Relaxed structures: amorphous SiO2/HfO2 with an oxide layer of 75% Tb and 25% Te

Each slab has the added oxide between SiO2 below and HfO2 above. Learned potentials melted, quenched and relaxed it. DFT then relaxed only its middle, for up to 12 steps.

A slab (Hf24O109Si24Tb6Te2), relaxed in r2SCAN:
165
Lattice="10.5 0 0 0 10.5 0 0 0 30" pbc="T T F"
O 1.109 0.936 5.538
O 3.78 10.468 5.459
O 9.047 0.356 5.748
O 6.567 9.819 5.718
O 8.426 7.992 5.876
Si 2.573 0.771 6.218
Si 8.095 9.594 6.25
Si 10.237 1.318 6.373
O 10.096 2.97 6.383
O 6.473 6.124 6.375
Si 5.128 10.182 6.383
O 3.135 2.263 6.557
O 8.878 5.301 6.622
Si 7.968 6.648 6.732
O 5.051 3.951 6.902
O 5.435 1.147 7.065
Si 9.962 4.317 7.345
O 4.681 8.892 7.268
Si 4.541 2.48 7.353
Si 5.628 5.337 7.525
O 0.673 5.413 7.624
O 2.347 10.496 7.654
O 10.433 0.871 7.927
O 8.275 9.634 7.863
O 2.32 7.533 8.043
O 4.578 6.407 8.133
O 7.896 7.128 8.301
Si 3.906 7.888 8.282
Si 0.96 6.769 8.518
O 10.276 7.886 8.506
O 6.603 4.826 8.724
Si 1.273 0.52 8.758
O 9.624 3.639 8.792
Si 8.754 8.41 8.815
O 4.354 2.448 8.96
O 1.859 1.816 9.546
O 4.13 8.389 9.796
O 1.11 9.886 9.886
Si 3.133 2.715 9.982
O 2.68 4.265 9.952
O 1.117 6.312 10.055
O 8.314 8.919 10.252
Si 9.494 3.555 10.379
Si 6.741 4.732 10.352
O 8.299 4.568 10.783
O 9.227 2.032 10.853
O 6.01 3.408 10.932
Si 1.601 5.027 10.908
O 0.326 4.031 11.141
O 6.172 6.004 11.212
Si 4.353 8.753 11.338
O 3.652 2.423 11.494
O 5.831 9.443 11.487
Si 1.313 9.723 11.492
Si 7.479 9.173 11.61
O 3.011 9.622 11.796
O 0.465 0.486 12.148
O 0.702 8.397 12.085
O 8.141 0.083 12.213
Si 9.464 1.125 12.18
Si 4.978 3.118 12.166
O 2.117 5.416 12.345
O 4.294 7.396 12.334
O 7.743 7.946 12.543
Si 5.357 6.094 12.636
O 4.671 4.608 12.8
O 5.572 2.109 13.25
Tb 1.984 7.281 13.353
O 9.165 1.921 13.555
O 10.478 6.354 13.995
Te 9.801 4.588 14.053
O 6.018 6.36 14.088
Tb 7.222 1.217 14.231
Tb 8.464 7.583 14.475
O 1.963 9.434 14.461
O 7.513 9.618 14.916
Te 3.211 0.185 15.08
O 8.386 5.317 15.091
O 0.296 3.972 15.492
O 4.545 9.432 15.572
O 2.226 7.138 15.659
O 6.874 3.213 15.871
Tb 6.367 5.397 16.065
O 9.964 8.119 16.147
O 6.342 0.821 16.526
O 7.234 7.403 16.481
Hf 1.263 8.748 16.485
Hf 6.395 9.253 16.496
Tb 1.717 5.273 16.554
O 2.22 0.16 16.659
O 3.502 4.044 16.747
Si 6.652 2.26 17.11
O 7.982 2.193 18.115
Tb 9.017 7.399 18.051
O 7.854 5.351 18.199
O 1.654 7.782 18.198
O 7.853 9.49 18.162
O 5.594 2.708 18.262
O 0.053 5.421 18.265
O 5.394 8.708 18.292
O 0.059 9.646 18.283
O 5.224 5.735 18.372
O 10.434 2.211 18.538
O 2.77 5.706 18.588
Hf 3.863 3.944 18.652
Hf 9.179 0.491 18.817
Hf 9.224 3.94 18.77
O 3.099 1.884 18.871
Hf 3.773 7.485 18.909
O 3.148 9.528 18.98
Si 3.478 0.479 19.594
Hf 6.539 5.677 19.9
O 7.612 7.421 19.907
Hf 6.547 9.09 19.893
Hf 1.234 5.828 19.985
Hf 1.21 9.069 19.958
Hf 1.269 2.24 20.068
Hf 6.522 2.283 20.095
O 2.294 3.941 20.094
O 7.538 0.504 20.154
O 7.712 3.871 20.215
O 4.953 0.524 20.308
O 10.367 7.463 20.326
O 5.128 3.93 20.449
O 10.249 0.418 20.485
O 10.318 3.997 20.463
O 2.472 7.441 20.509
O 5.12 7.428 20.474
O 2.238 0.458 20.654
O 0.947 2.198 22.107
O 6.2 2.199 22.113
O 0.95 5.694 22.105
O 6.199 5.7 22.113
O 0.949 9.196 22.107
O 6.202 9.195 22.111
O 3.674 2.201 22.309
O 8.92 2.199 22.3
O 3.672 5.702 22.307
O 8.922 5.702 22.3
O 3.672 9.203 22.309
O 8.924 9.199 22.301
Hf 4.788 0.451 22.6
Hf 10.037 0.451 22.589
Hf 4.788 3.953 22.598
Hf 10.036 3.95 22.587
Hf 4.786 7.453 22.599
Hf 10.038 7.45 22.588
Hf 2.201 2.2 23.693
Hf 7.454 2.198 23.695
Hf 2.2 5.698 23.693
Hf 7.455 5.7 23.694
Hf 2.199 9.199 23.695
Hf 7.456 9.197 23.695
O 0.908 0.45 24.062
O 6.162 0.449 24.07
O 8.603 0.449 24.116
O 3.348 0.451 24.124
O 0.907 3.951 24.061
O 3.348 3.95 24.121
O 6.16 3.953 24.07
O 8.601 3.95 24.113
O 8.603 7.448 24.118
O 0.906 7.45 24.062
O 3.346 7.45 24.122
O 6.16 7.455 24.069

A slab (Hf24O109Si24Tb6Te2), relaxed in r2SCAN:
165
Lattice="10.5 0 0 0 10.5 0 0 0 30" pbc="T T F"
O 0.8 4.905 5.493
O 2.121 7.28 5.477
O 0.813 2.128 5.838
O 10.127 7.461 5.848
O 3.674 9.359 5.782
O 4.831 1.484 5.886
O 3.021 3.514 5.954
Si 0.868 6.426 6.061
O 6.137 9.443 6.117
Si 1.425 3.586 6.241
O 0.05 10.174 6.251
Si 3.241 7.932 6.449
Si 4.831 10.38 6.361
Si 4.372 2.923 6.642
O 5.405 4.219 6.627
O 4.287 6.705 6.633
Si 9.913 8.779 6.801
O 6.742 6.724 6.87
Si 0.687 0.964 6.988
O 8.355 8.876 7.031
Si 6.857 8.357 7.113
Si 5.452 5.758 7.24
O 2.126 0.716 7.731
O 1.055 6.288 7.679
O 1.073 3.748 7.817
O 2.691 8.242 7.966
O 4.603 10.493 7.953
O 10.264 1.556 8.212
O 4.023 2.496 8.185
O 0.096 8.623 8.264
Si 3.498 0.993 8.583
Si 1.317 7.613 8.569
O 6.269 8.581 8.599
O 5.309 5.519 8.847
Si 0.381 2.865 8.971
O 9.749 3.66 9.753
O 3.271 0.722 10.144
O 1.456 2.523 10.12
O 1.456 7.405 10.125
Si 6.531 8.724 10.198
Si 4.802 5.143 10.318
O 7.249 10.149 10.43
O 3.253 5.5 10.535
O 5.196 3.611 10.582
O 7.506 7.51 10.726
O 7.924 2.166 10.787
O 8.038 4.885 10.979
Si 2.365 1.677 11.102
Si 8.843 3.457 11.077
O 5.174 8.683 11.104
Si 2.181 6.506 11.251
Si 7.194 0.896 11.446
O 5.631 5.922 11.53
Si 7.275 6.161 11.596
O 5.662 1.321 11.744
Si 4.957 2.76 11.938
O 3.344 2.571 12.004
O 1.045 5.779 12.06
O 1.512 0.84 12.209
O 3.03 7.535 12.194
O 9.569 3.321 12.52
Si 4.314 8.513 12.478
O 7.906 0.483 12.828
O 3.699 9.967 12.909
O 7.656 6.14 13.159
O 5.401 3.475 13.303
Tb 9.944 5.389 13.345
Si 2.399 0.222 13.462
O 5.041 7.943 13.788
Tb 5.5 5.749 14.078
O 1.304 9.7 14.123
O 10.378 7.347 14.293
Si 7.688 0.167 14.399
O 1.024 4.225 14.435
O 2.686 1.402 14.509
Tb 0.223 2.137 14.619
Te 1.536 7.902 14.797
O 7.568 9.104 14.81
O 3.602 4.902 14.873
O 6.262 0.811 14.968
O 9.111 0.62 15.088
Tb 4.67 2.54 15.283
Si 2.162 4.62 15.521
O 6.219 4.307 15.778
O 9.664 3.351 16.122
Tb 5.95 9.266 16.121
O 5.813 6.9 16.167
O 1.56 5.939 16.321
O 2.43 3.284 16.449
O 0.894 8.521 16.471
O 0.636 0.922 16.61
Hf 9.722 10.002 16.857
O 4.183 1.12 17.105
Te 6.575 5.523 17.208
O 7.706 10.285 17.168
Hf 2.16 1.653 17.635
Hf 9.692 3.476 17.987
Hf 0.862 6.945 17.999
O 9.73 8.332 18.149
O 5.146 4.681 18.186
O 9.806 5.452 18.432
O 7.984 2.722 18.641
O 2.655 7.745 18.563
O 5.831 9.678 18.7
O 9.56 0.274 18.806
O 0.875 2.773 18.833
O 5.919 6.95 18.84
O 2.474 10.407 18.8
Hf 7.573 0.722 18.911
O 2.194 5.287 18.872
Hf 4.407 0.641 19.121
Hf 3.982 6.242 19.191
O 3.374 2.399 19.37
O 5.989 1.6 19.847
Tb 6.04 3.689 20.124
O 0.454 7.424 20.114
Hf 9.585 9.091 20.106
Hf 2.176 3.811 20.189
O 8.108 7.557 20.336
Hf 6.155 8.374 20.271
Hf 2.449 8.936 20.269
Hf 9.39 5.948 20.378
O 4.206 7.59 20.614
O 7.702 10.03 20.624
O 4.067 4.79 20.689
O 7.763 4.871 20.749
O 0.754 9.94 20.832
O 4.111 10.07 20.809
O 0.505 4.763 20.856
O 2.424 3.523 22.418
O 5.922 3.525 22.419
O 9.423 3.519 22.422
O 2.424 8.771 22.433
O 5.922 8.772 22.434
O 9.423 8.768 22.432
O 2.424 0.797 22.621
O 5.927 0.797 22.623
O 9.424 0.792 22.626
O 2.423 6.049 22.618
O 5.929 6.049 22.623
O 9.426 6.047 22.619
Hf 0.674 4.934 22.903
Hf 4.175 4.937 22.903
Hf 7.676 4.935 22.907
Hf 0.675 10.183 22.917
Hf 4.174 10.184 22.917
Hf 7.673 10.182 22.919
Hf 2.425 2.273 24.003
Hf 5.925 2.273 24.004
Hf 9.425 2.268 24.005
Hf 2.425 7.516 24.013
Hf 5.926 7.518 24.014
Hf 9.426 7.515 24.013
O 0.675 1.125 24.435
O 4.175 1.126 24.434
O 7.675 1.123 24.439
O 0.677 3.563 24.374
O 4.171 3.565 24.374
O 7.67 3.562 24.376
O 0.674 6.369 24.434
O 4.175 6.37 24.433
O 7.68 6.369 24.437
O 0.675 8.81 24.389
O 4.173 8.81 24.389
O 7.67 8.809 24.39

A slab (Hf24O109Si24Tb6Te2), relaxed in r2SCAN:
165
Lattice="10.5 0 0 0 10.5 0 0 0 29" pbc="T T F"
O 8.537 1.519 5.125
O 7.318 6.586 5.226
O 7.627 9.33 5.161
O 8.149 4.062 5.399
O 9.685 7.836 5.357
O 0.241 3.421 5.467
O 1.026 5.926 5.631
Si 9.214 2.897 5.784
O 5.529 4.662 5.771
Si 8.112 7.9 5.791
Si 7.677 0.293 5.855
O 2.837 4.144 6.019
Si 7.079 5.138 5.961
Si 0.442 7.311 6.209
O 6.146 0.677 6.289
Si 1.261 4.443 6.268
O 1.574 8.473 6.475
Si 4.309 4.074 6.697
O 4.557 2.524 7.009
O 8.451 0.153 7.273
O 9.367 2.627 7.381
O 7.882 7.853 7.412
Si 5.653 1.527 7.608
O 7.405 5.312 7.553
O 10.353 6.924 7.66
O 3.285 7.091 7.773
O 0.984 4.418 7.888
Si 2.449 8.462 7.859
Si 8.473 1.536 8.142
O 4.376 4.827 8.132
O 7.002 2.208 8.211
O 3.362 9.729 8.207
Si 7.291 6.694 8.401
O 5.745 7.101 8.549
Si 4.351 6.326 8.707
O 4.963 0.908 8.945
Si 0.253 7.369 9.139
O 1.556 8.281 9.176
Si 0.941 4.44 9.461
O 9.229 1.35 9.584
Si 4.242 10.093 9.575
O 9.62 8.276 9.713
O 2.377 4.032 10.039
O 0.545 5.978 9.963
O 7.489 7.052 10.017
O 5.567 9.201 9.984
O 3.857 6.216 10.24
O 10.234 3.705 10.273
Si 9.891 2.155 10.845
Si 6.746 8.381 10.794
O 3.128 10.138 10.784
Si 3.295 4.925 11.07
Si 9.53 8.649 11.297
O 8.022 9.319 11.268
O 0.896 1.738 11.358
O 0.409 9.486 11.55
O 4.577 4.133 11.658
Si 2.048 9.501 11.929
O 8.952 2.265 12.107
O 9.51 7.283 12.145
O 2.248 5.36 12.236
Tb 0.034 5.465 12.24
O 5.967 7.958 12.15
O 2.557 8.112 12.451
Si 1.673 1.722 12.801
O 3.068 2.483 12.791
Si 4.374 3.41 13.141
O 1.958 0.146 13.162
O 5.541 2.322 13.525
Si 5.861 8.595 13.65
O 5.332 10.146 13.783
O 9.053 4.551 13.852
O 0.794 2.361 14.013
Tb 3.208 6.641 13.976
O 7.473 8.628 14.082
O 4.17 4.545 14.224
Tb 8.953 2.204 14.259
O 0.32 6.47 14.319
O 9.47 10.445 14.527
Si 5.522 1.071 14.593
O 5.023 7.608 14.55
Te 9.057 6.11 14.931
O 7.14 1 15.051
O 2.066 8.447 15.352
Te 8.086 9.682 15.55
Tb 0.949 10.278 15.693
O 4.528 1.333 15.817
O 2.341 5.504 15.898
Tb 1.279 3.533 16.05
O 10.11 1.904 16.249
O 9.853 8.467 16.199
O 9.968 5.255 16.348
Hf 1.222 7.051 16.369
O 2.844 3.126 17.509
Tb 4.177 5.185 17.742
O 2.785 7.274 17.764
O 2.994 10.369 17.759
Hf 4.311 1.61 17.942
O 5.484 3.342 17.857
O 5.438 7.093 17.893
O 0.404 10.301 17.892
O 5.571 10.344 17.941
O 8.408 10.48 17.94
O 8.311 3.498 17.965
O 8.29 6.912 17.994
O 0.352 3.581 18.098
Hf 9.488 1.786 18.242
O 0.29 6.944 18.181
Hf 4.246 8.742 18.307
Hf 9.453 8.677 18.404
Hf 9.407 5.19 18.487
Hf 6.77 3.446 19.436
O 2.736 5.162 19.41
Hf 1.755 3.379 19.516
Hf 6.767 6.914 19.452
Hf 1.708 10.449 19.466
Hf 6.89 10.497 19.483
O 2.853 1.669 19.585
Hf 1.731 6.945 19.602
O 7.993 1.725 19.691
O 7.953 8.71 19.736
O 5.47 1.663 19.842
O 5.458 5.203 19.842
O 7.945 5.187 19.831
O 2.827 8.726 19.814
O 0.282 1.661 19.868
O 0.254 5.231 20.029
O 0.258 8.725 19.971
O 5.456 8.69 19.952
O 1.38 3.44 21.615
O 6.627 3.445 21.594
O 1.378 6.944 21.618
O 6.625 6.949 21.597
O 1.379 10.447 21.616
O 6.625 10.455 21.593
O 4.098 3.447 21.798
O 9.352 3.442 21.802
O 4.096 6.949 21.794
O 9.353 6.945 21.805
O 4.096 10.448 21.796
O 9.352 10.444 21.8
Hf 5.215 1.698 22.077
Hf 10.47 1.693 22.097
Hf 5.214 5.198 22.078
Hf 10.467 5.193 22.099
Hf 5.213 8.7 22.076
Hf 10.468 8.696 22.099
Hf 2.634 3.444 23.197
Hf 7.875 3.443 23.183
Hf 2.634 6.946 23.197
Hf 7.875 6.946 23.184
Hf 2.634 10.446 23.198
Hf 7.875 10.447 23.181
O 6.583 8.705 23.547
O 1.339 1.697 23.574
O 3.783 1.695 23.614
O 6.583 1.702 23.553
O 9.025 1.692 23.616
O 1.337 5.195 23.574
O 3.781 5.197 23.612
O 6.582 5.2 23.551
O 9.021 5.193 23.615
O 1.338 8.697 23.574
O 3.783 8.696 23.613
O 9.023 8.696 23.617

A slab (Hf24O109Si24Tb6Te2), relaxed in r2SCAN:
165
Lattice="10.5 0 0 0 10.5 0 0 0 29" pbc="T T F"
O 0.289 7.352 5.155
O 8.168 8.371 5.154
O 7.539 0.433 5.314
O 5.524 9.154 5.285
O 8.546 5.795 5.363
O 2.95 8.216 5.36
O 7.878 3.098 5.689
Si 9.219 7.242 5.688
Si 7.068 9.426 5.756
O 3.415 0.221 6.016
Si 4.06 9.236 6.015
O 9.895 1.526 6.083
O 10.325 4.081 6.061
Si 1.636 7.568 6.082
Si 8.265 1.59 6.191
O 1.94 2.366 6.209
Si 8.732 4.411 6.182
Si 0.412 2.685 6.625
O 2.099 6.208 6.855
Si 2.875 1.327 7.06
O 9.375 7.399 7.306
O 1.203 8.597 7.272
O 7.112 9.356 7.388
O 4.313 8.902 7.566
O 4.19 2.051 7.706
O 8.316 4.594 7.726
O 7.849 1.303 7.77
O 9.588 9.929 8.019
Si 10.303 8.498 8.069
O 1.874 0.763 8.25
O 0.317 2.795 8.254
O 5.764 4.244 8.255
O 3.12 4.274 8.28
Si 2.657 5.803 8.329
O 6.439 6.8 8.353
Si 8.041 10.284 8.355
Si 4.426 3.384 8.608
Si 7.013 5.207 8.596
Si 5.085 7.772 8.568
O 3.954 6.67 8.785
Si 1.03 1.735 9.253
O 1.534 5.856 9.507
O 0.048 8.105 9.601
O 7.681 10.352 9.912
O 5.093 8.654 9.959
O 7.412 4.993 10.137
O 0.096 0.846 10.206
O 2.06 2.503 10.248
O 4.568 2.945 10.16
O 3.669 0.462 10.298
O 2.536 8.479 10.644
Si 3.867 9.429 10.695
Si 3.484 1.985 10.891
O 7.572 2.394 10.901
Si 0.941 8.158 10.934
O 9.732 4.041 11.093
Si 7.651 0.817 11.246
Si 8.143 3.941 11.17
Te 1.288 5.02 11.275
Si 0.006 0.388 11.775
O 0.764 6.798 11.814
O 0.408 9.326 11.883
O 6.438 0.211 12.121
O 3.029 5.378 12.067
O 8.954 0.551 12.166
O 4.182 9.49 12.304
O 3.515 2.09 12.468
O 7.644 4.386 12.655
O 0.949 1.171 12.788
Tb 3.859 7.214 13.185
Si 5.602 9.829 13.177
O 5.476 5.709 13.708
O 5.944 8.348 13.655
Si 6.6 4.537 13.865
Tb 2.756 0.552 14.04
Tb 3.556 3.973 13.956
O 5.727 3.19 14.054
O 1.282 3.723 14.156
O 5.133 0.244 14.4
Te 10.342 2.577 14.395
O 2.687 8.739 14.413
O 3.162 6.085 14.934
O 7.377 5.024 15.227
O 3.58 2.176 15.258
O 0.841 1.249 15.416
O 8.52 7.73 15.391
Tb 6.443 7.147 15.553
Hf 5.551 1.821 15.706
O 7.542 2.116 15.8
O 9.833 3.464 15.998
Hf 2.42 7.601 16.036
O 0.39 9.06 16.083
O 0.51 6.575 16.151
Si 9.866 7.773 16.244
O 4.506 8.346 16.479
O 5.608 3.581 16.836
Hf 7.783 3.754 16.817
Hf 0.784 0.272 17.165
Tb 0.892 4.528 17.299
O 5.541 0.6 17.498
O 5.94 6.14 17.648
O 2.751 0.648 17.657
O 2.751 6.099 17.705
O 9.437 0.19 17.843
O 2.768 3.515 17.849
O 9.328 7.741 17.803
O 2.22 8.691 17.903
O 9.274 4.747 18.043
Hf 4.1 9.583 17.996
Hf 4.379 4.632 18.098
O 0.782 2.22 18.308
O 7.448 2.724 18.622
Hf 2.737 1.952 19.175
Hf 6.044 1.473 19.299
Tb 9.404 1.991 19.347
Hf 9.367 6.32 19.322
Hf 9.363 9.317 19.339
O 4.588 2.913 19.355
Hf 2.276 7.165 19.387
O 4.341 8.151 19.389
Hf 6.081 6.987 19.473
O 7.748 8.079 19.633
O 0.788 5.469 19.67
O 0.386 7.96 19.703
O 4.196 0.377 19.793
O 0.446 0.174 19.88
O 7.755 0.317 19.881
O 7.574 5.528 19.915
O 4.278 5.605 19.863
O 2.424 1.489 21.487
O 5.92 1.486 21.486
O 9.423 1.484 21.486
O 2.416 6.737 21.482
O 5.923 6.735 21.484
O 9.425 6.734 21.484
O 2.421 4.211 21.677
O 5.923 4.209 21.677
O 9.423 4.206 21.673
O 2.423 9.463 21.678
O 5.922 9.459 21.676
O 9.423 9.459 21.675
Hf 0.673 0.079 21.969
Hf 4.173 0.08 21.97
Hf 7.673 0.077 21.968
Hf 0.671 5.329 21.966
Hf 4.172 5.327 21.965
Hf 7.674 5.326 21.966
Hf 2.422 2.744 23.07
Hf 5.922 2.741 23.069
Hf 9.423 2.742 23.068
Hf 2.421 7.991 23.066
Hf 5.922 7.992 23.065
Hf 9.423 7.991 23.067
O 0.673 1.451 23.441
O 4.173 1.452 23.442
O 7.672 1.45 23.438
O 0.672 6.7 23.439
O 4.168 6.702 23.433
O 7.674 6.7 23.436
O 0.67 3.893 23.495
O 4.172 3.893 23.495
O 7.674 3.892 23.496
O 0.671 9.142 23.496
O 4.173 9.142 23.495
O 7.671 9.141 23.495

A slab (Hf24O109Si24Tb6Te2), relaxed in r2SCAN:
165
Lattice="10.5 0 0 0 10.5 0 0 0 29" pbc="T T F"
O 8.62 4.161 5.036
O 5.714 4.137 5.229
O 0.747 5.16 5.194
O 2.702 7.331 5.322
O 5.277 7.773 5.508
O 7.341 6.293 5.646
O 3.892 2.138 5.656
Si 7.195 4.681 5.707
O 3.81 9.864 5.834
Si 10.064 4.243 5.856
O 3.202 4.806 5.945
Si 2.022 5.938 5.911
Si 4.367 3.67 6.079
Si 3.845 8.242 6.076
O 0.061 2.708 6.205
O 7.486 8.92 6.294
Si 6.628 7.547 6.362
O 9.301 0.423 6.475
Si 3.911 0.792 6.614
Si 8.727 9.537 7.126
O 7.202 4.192 7.245
O 9.757 8.275 7.208
Si 9.943 1.676 7.329
O 9.688 4.899 7.307
O 1.394 6.51 7.294
O 2.667 0.768 7.625
O 5.21 1.019 7.61
O 4.679 3.568 7.668
O 3.847 7.892 7.68
O 6.277 7.185 7.929
Si 0.535 7.675 8.014
Si 8.517 4.153 8.164
O 8.979 2.593 8.281
O 1.433 8.998 8.258
O 0.371 0.977 8.461
Si 5.148 2.332 8.597
O 8.257 10.079 8.576
Si 1.675 0.043 8.662
Si 4.896 7.31 8.787
O 6.495 2.696 9.403
O 8.253 5.043 9.425
O 10.469 7.136 9.428
O 4.153 6.022 9.496
O 4.001 2.16 9.72
O 5.347 8.173 10.074
O 2.251 0.068 10.162
Si 8.415 10.136 10.214
O 1.734 5.743 10.659
O 7.797 1.018 10.85
O 9.911 9.97 10.798
Si 7.002 2.411 10.925
Si 3.335 5.713 10.889
Si 0.381 6.612 10.91
O 7.68 8.856 10.852
Si 8.17 5.215 11.007
Si 4.08 2.639 11.247
Si 6.493 7.865 11.208
O 7.019 6.32 11.283
O 3.723 4.197 11.393
O 7.798 3.698 11.517
O 9.637 5.704 11.473
Si 2.541 0.1 11.746
O 5.603 2.298 11.803
O 0.634 7.879 11.887
O 3.686 6.818 12.008
O 3.176 1.597 12.117
Si 10.433 9.347 12.249
O 3.688 9.541 12.15
O 5.83 8.212 12.637
O 1.206 10.336 12.585
Si 4.212 8.138 12.83
Te 0.566 3.454 13.042
O 1.117 5.197 13.431
O 9.414 9.223 13.439
Tb 5.011 1.331 14.105
O 9.504 3.549 14.069
O 3.766 7.998 14.339
O 7.03 0.755 14.415
O 1.56 2.635 14.362
Tb 1.873 6.756 14.891
O 5.624 3.145 14.969
Tb 8.154 9.646 15.258
O 3.992 0.088 15.404
Tb 7.994 2.625 15.418
O 2.987 5.023 15.59
Tb 0.866 4.02 16.107
O 0.044 6.259 16.092
O 9.149 0.767 16.173
Hf 4.739 4.403 16.311
O 5.915 5.915 16.259
O 6.337 8.682 16.305
Hf 4.266 8.908 16.354
O 2.582 7.778 16.696
O 9.524 3.222 16.957
O 6.938 3.121 17.388
O 1.413 2.572 17.696
O 4.36 2.572 17.729
Hf 6.674 7.143 17.72
Hf 10.027 1.494 17.909
O 8.064 5.701 18.009
Hf 9.924 6.47 18.004
O 8.576 8.274 17.984
O 4.13 10.163 18.041
O 4.098 5.114 18.119
O 1.205 5.203 18.084
O 4.651 7.637 18.126
O 1.13 0.132 18.157
Te 6.207 1.545 18.159
Hf 2.835 1.329 18.464
Hf 2.754 6.672 18.498
O 8.098 0.868 18.627
O 0.773 7.704 18.767
Tb 8.027 4.032 19.487
O 9.988 2.662 19.6
O 6.539 8.084 19.596
Hf 7.996 9.532 19.635
O 6.082 2.577 19.738
Hf 1.06 3.927 19.689
Hf 4.516 4.021 19.731
Hf 4.681 9.06 19.71
Hf 1.214 9.351 19.74
O 2.796 2.75 19.901
O 2.915 8.072 19.948
O 9.916 5.351 19.983
O 6.153 5.193 20.132
O 9.862 10.149 20.145
O 6.199 10.491 20.123
O 2.846 0.11 20.173
O 2.763 5.334 20.2
O 1.044 4.116 21.805
O 4.543 4.121 21.803
O 8.051 4.116 21.805
O 1.047 9.365 21.813
O 4.546 9.37 21.81
O 8.055 9.365 21.814
O 1.043 1.393 22.008
O 4.545 1.395 22.002
O 8.047 1.392 22.007
O 1.046 6.644 22.006
O 4.547 6.648 21.998
O 8.048 6.644 22.003
Hf 2.793 0.282 22.295
Hf 6.295 0.283 22.295
Hf 9.797 0.279 22.299
Hf 2.796 5.533 22.287
Hf 6.296 5.534 22.286
Hf 9.797 5.531 22.291
Hf 1.044 2.871 23.393
Hf 4.544 2.871 23.387
Hf 8.045 2.868 23.391
Hf 1.047 8.116 23.397
Hf 4.548 8.118 23.393
Hf 8.05 8.115 23.396
O 2.795 1.725 23.817
O 6.293 1.725 23.815
O 9.793 1.723 23.821
O 2.793 4.166 23.761
O 6.293 4.165 23.757
O 9.794 4.164 23.767
O 2.8 6.971 23.814
O 6.297 6.971 23.814
O 9.796 6.97 23.819
O 2.795 9.414 23.769
O 6.298 9.413 23.767
O 9.8 9.412 23.776
